Relaxed structures: Fm-3m Ag(100) on P21/c LaVO4(010)

11 cells of Ag(100) on 2 of LaVO4(010), with [013] along [100]; the film is strained by +4.1% and −4.8% in the plane and +0.6% along its normal. The learned potential PET-MAD placed the film on the substrate, for up to three pairs of terminations. DFT then relaxed up to 6 Å on each side of the interface, with the rest of the substrate held and the rest of the film rigid, and the same atoms of each slab alone.

The interface (Ag66La20O80V20), relaxed in r2SCAN+rVV10:
186
Lattice="6.707 0 0 3.0819 13.5573 0 0 0 43.2" pbc="T T F"
O 4.454 5.15 6.606
O 9.348 11.929 6.606
O 6.929 6.565 7.17
O 5.116 13.344 7.17
V 5.796 5.399 7.629
V 3.983 12.177 7.629
La 2.387 5.332 7.742
La 7.282 12.11 7.742
O 2.453 2.802 7.834
O 7.347 9.58 7.834
O 6.85 4.057 7.898
O 5.037 10.835 7.898
O 4.662 0.905 8.239
O 2.85 7.684 8.239
V 3.544 2.06 8.892
V 8.439 8.839 8.892
La 6.923 1.865 8.992
La 5.111 8.644 8.992
O 5.062 6.028 9.067
O 3.25 12.807 9.067
O 4.634 3.218 9.462
O 2.821 9.997 9.462
O 2.47 1.496 10.122
O 2.429 5.22 10.133
O 7.365 8.274 10.122
O 7.324 11.998 10.133
O 6.993 3.504 10.854
O 5.18 10.282 10.854
La 4.691 4.907 11.242
La 2.878 11.685 11.242
O 6.534 0.804 11.26
V 1.301 4.756 11.349
O 4.721 7.582 11.26
V 6.195 11.535 11.349
O 6.896 5.952 11.791
O 5.083 12.73 11.791
O 4.477 2.595 12.152
O 2.665 9.374 12.152
V 5.573 1.352 12.56
La 2.255 1.513 12.621
O 2.265 4.159 12.63
V 3.76 8.131 12.56
La 7.15 8.291 12.621
O 7.159 10.938 12.63
O 4.495 0.11 12.986
O 2.682 6.889 12.986
O 4.868 5.045 13.739
O 3.056 11.824 13.739
O 6.733 1.734 13.776
O 4.921 8.512 13.776
O 7.107 6.669 14.53
O 5.294 13.447 14.53
O 2.63 2.619 14.886
La 2.639 5.266 14.894
O 7.524 9.398 14.886
La 7.534 12.044 14.894
V 6.029 5.427 14.956
V 4.216 12.205 14.956
O 7.124 4.183 15.364
O 5.312 10.962 15.364
O 4.677 0.794 15.781
O 2.865 7.573 15.781
V 3.582 2.037 16.189
V 8.476 8.816 16.189
La 6.899 1.877 16.25
O 5.077 6.009 16.259
La 5.086 8.655 16.25
O 3.265 12.787 16.259
O 4.659 3.279 16.615
O 2.847 10.058 16.615
O 2.421 1.656 17.405
O 2.474 5.123 17.369
O 7.315 8.434 17.405
O 7.368 11.902 17.369
O 6.942 3.499 18.159
O 5.13 10.278 18.159
O 6.524 0.77 18.515
La 4.703 4.902 18.523
O 4.712 7.549 18.515
La 2.89 11.681 18.523
V 1.313 4.741 18.585
V 6.207 11.52 18.585
O 6.92 5.984 18.948
O 5.111 12.763 18.959
O 2.601 9.34 19.346
O 4.432 2.557 19.356
V 5.552 1.358 19.794
V 3.719 8.138 19.78
La 7.086 8.279 19.848
La 2.223 1.504 19.865
O 2.26 4.2 19.897
O 7.157 10.988 19.897
O 4.553 0.085 20.267
O 2.728 6.86 20.257
O 6.691 1.819 21.004
O 4.942 4.9 21.049
O 4.838 8.603 21
O 3.122 11.72 21.075
O 7.107 6.609 21.682
O 5.311 13.41 21.723
O 2.565 2.656 22.039
O 7.395 9.402 22.001
La 2.697 5.255 22.165
La 7.601 12.017 22.176
V 6.021 5.461 22.28
V 4.221 12.255 22.305
O 5.331 11.082 22.947
O 4.571 0.793 23.046
O 7.152 4.315 22.954
O 2.68 7.545 23.091
La 6.749 1.972 23.413
V 3.45 2.053 23.381
O 4.953 6.217 23.351
La 4.837 8.752 23.404
V 8.244 8.806 23.364
O 3.195 12.989 23.433
O 2.532 10.105 23.79
O 4.451 3.332 23.851
O 2.191 1.68 24.501
O 6.981 8.458 24.474
Ag 4.471 4.28 26.318
Ag 3.268 12.87 26.344
Ag 2.96 0.507 26.444
Ag 7.171 5.511 26.394
Ag 3.174 6.731 26.374
Ag 7.317 11.648 26.423
Ag 5.67 1.784 26.519
Ag 1.666 3.06 26.465
Ag 5.83 7.947 26.508
Ag 8.715 9.248 26.459
Ag 4.646 10.463 26.461
Ag 0.967 1.164 28.447
Ag 3.679 2.433 28.437
Ag 6.419 3.663 28.441
Ag 2.461 4.898 28.404
Ag 5.146 6.09 28.432
Ag 7.885 7.352 28.431
Ag 3.89 8.576 28.455
Ag 6.645 9.825 28.464
Ag 2.625 11.072 28.465
Ag 5.317 12.282 28.455
Ag 8.016 13.498 28.459
Ag 2.968 0.578 30.5
Ag 5.689 1.807 30.488
Ag 1.703 3.048 30.482
Ag 4.428 4.271 30.494
Ag 7.155 5.506 30.49
Ag 3.153 6.725 30.491
Ag 5.872 7.96 30.486
Ag 8.611 9.198 30.502
Ag 4.618 10.432 30.494
Ag 7.321 11.666 30.516
Ag 3.33 12.898 30.507
Ag 0.981 1.189 32.554
Ag 3.701 2.422 32.554
Ag 6.42 3.654 32.554
Ag 2.432 4.887 32.554
Ag 5.151 6.119 32.554
Ag 7.87 7.352 32.554
Ag 3.882 8.584 32.554
Ag 6.601 9.816 32.554
Ag 2.613 11.049 32.554
Ag 5.332 12.282 32.554
Ag 8.051 13.514 32.554
Ag 2.974 0.572 34.614
Ag 5.693 1.804 34.614
Ag 1.705 3.037 34.614
Ag 4.424 4.269 34.614
Ag 7.143 5.502 34.614
Ag 3.155 6.734 34.614
Ag 5.874 7.966 34.614
Ag 8.593 9.199 34.614
Ag 4.605 10.431 34.614
Ag 7.324 11.664 34.614
Ag 3.336 12.896 34.614
Ag 0.977 1.188 36.634
Ag 3.696 2.421 36.634
Ag 6.415 3.653 36.634
Ag 2.427 4.886 36.634
Ag 5.146 6.118 36.634
Ag 7.865 7.351 36.634
Ag 3.878 8.583 36.634
Ag 6.596 9.816 36.634
Ag 2.609 11.048 36.634
Ag 5.328 12.281 36.634
Ag 8.047 13.513 36.634

The strained slab of Fm-3m Ag(100) alone (Ag66), relaxed in r2SCAN+rVV10:
66
Lattice="6.707 0 0 3.0819 13.5573 0 0 0 24" pbc="T T F"
Ag 2.97 0.579 6.893
Ag 5.689 1.811 6.893
Ag 1.701 3.044 6.893
Ag 4.42 4.276 6.893
Ag 7.139 5.508 6.893
Ag 3.151 6.741 6.893
Ag 5.87 7.974 6.893
Ag 8.589 9.206 6.893
Ag 4.601 10.438 6.893
Ag 7.321 11.671 6.893
Ag 3.333 12.903 6.893
Ag 0.978 1.195 8.914
Ag 3.697 2.427 8.914
Ag 6.417 3.66 8.914
Ag 2.429 4.892 8.914
Ag 5.148 6.125 8.914
Ag 7.867 7.357 8.914
Ag 3.879 8.59 8.914
Ag 6.598 9.822 8.914
Ag 2.61 11.055 8.914
Ag 5.329 12.287 8.914
Ag 8.048 13.52 8.914
Ag 2.973 0.578 10.972
Ag 5.692 1.81 10.972
Ag 1.704 3.043 10.972
Ag 4.423 4.276 10.972
Ag 7.142 5.508 10.972
Ag 3.154 6.74 10.972
Ag 5.873 7.973 10.972
Ag 8.592 9.205 10.972
Ag 4.604 10.438 10.972
Ag 7.324 11.67 10.972
Ag 3.336 12.903 10.972
Ag 0.98 1.194 13.028
Ag 3.699 2.427 13.028
Ag 6.418 3.659 13.028
Ag 2.43 4.892 13.028
Ag 5.149 6.124 13.028
Ag 7.868 7.357 13.028
Ag 3.88 8.589 13.028
Ag 6.599 9.822 13.028
Ag 2.612 11.054 13.028
Ag 5.331 12.287 13.028
Ag 8.05 13.519 13.028
Ag 2.972 0.577 15.087
Ag 5.691 1.809 15.087
Ag 1.703 3.042 15.087
Ag 4.422 4.274 15.087
Ag 7.142 5.507 15.087
Ag 3.154 6.739 15.087
Ag 5.873 7.971 15.087
Ag 8.592 9.204 15.087
Ag 4.604 10.437 15.087
Ag 7.323 11.669 15.087
Ag 3.335 12.901 15.087
Ag 0.976 1.193 17.107
Ag 3.695 2.426 17.107
Ag 6.414 3.658 17.107
Ag 2.426 4.891 17.107
Ag 5.145 6.123 17.107
Ag 7.864 7.356 17.107
Ag 3.876 8.588 17.107
Ag 6.595 9.821 17.107
Ag 2.607 11.053 17.107
Ag 5.326 12.286 17.107
Ag 8.045 13.518 17.107
